Relaxed crystal structures

Fe13Ni3 (Amm2), relaxed in r2SCAN:
{"group": "Amm2", "cell": {"a": 5.683, "b": 8.089, "c": 8.079}, "sites": [["Fe", "2a", 0, 0, 0], ["Fe", "2a", 0, 0, 0.4977], ["Fe", "2b", 0.5, 0, 0.5], ["Fe", "4c", 0.2506, 0, 0.7492], ["Fe", "4d", 0, 0.2482, 0.7494], ["Fe", "4e", 0.5, 0.2462, 0.2493], ["Fe", "8f", 0.2506, 0.2489, 0.9998], ["Ni", "2b", 0.5, 0, 0.9949], ["Ni", "4c", 0.2468, 0, 0.2507]]}

Fe13Sn3 (Pm-3m), relaxed in r2SCAN:
{"group": "Pm-3m", "cell": {"a": 5.978}, "sites": [["Fe", "1a", 0, 0, 0], ["Fe", "1b", 0.5, 0.5, 0.5], ["Fe", "3d", 0.5, 0, 0], ["Fe", "8g", 0.2354, 0.2354, 0.2354], ["Sn", "3c", 0, 0.5, 0.5]]}

Fe6Ni2N (P4/mmm), relaxed in r2SCAN:
{"group": "P4/mmm", "cell": {"a": 3.643, "c": 7.658}, "sites": [["Fe", "2g", 0, 0, 0.2536], ["Fe", "2h", 0.5, 0.5, 0.2508], ["Fe", "2e", 0, 0.5, 0.5], ["Ni", "2f", 0, 0.5, 0], ["N", "1c", 0.5, 0.5, 0]]}

Fe11Co5 (Pm-3m), relaxed in r2SCAN:
{"group": "Pm-3m", "cell": {"a": 5.673}, "sites": [["Co", "1a", 0, 0, 0], ["Co", "1b", 0.5, 0.5, 0.5], ["Co", "3c", 0, 0.5, 0.5], ["Fe", "3d", 0.5, 0, 0], ["Fe", "8g", 0.2507, 0.2507, 0.2507]]}

Fe9Co4 (I4/m), relaxed in r2SCAN:
{"group": "I4/m", "cell": {"a": 10.279, "c": 2.833}, "sites": [["Fe", "2a", 0, 0, 0], ["Fe", "8h", 0.3815, 0.0753, 0], ["Fe", "8h", 0.1524, 0.228, 0], ["Co", "8h", 0.6912, 0.5382, 0]]}
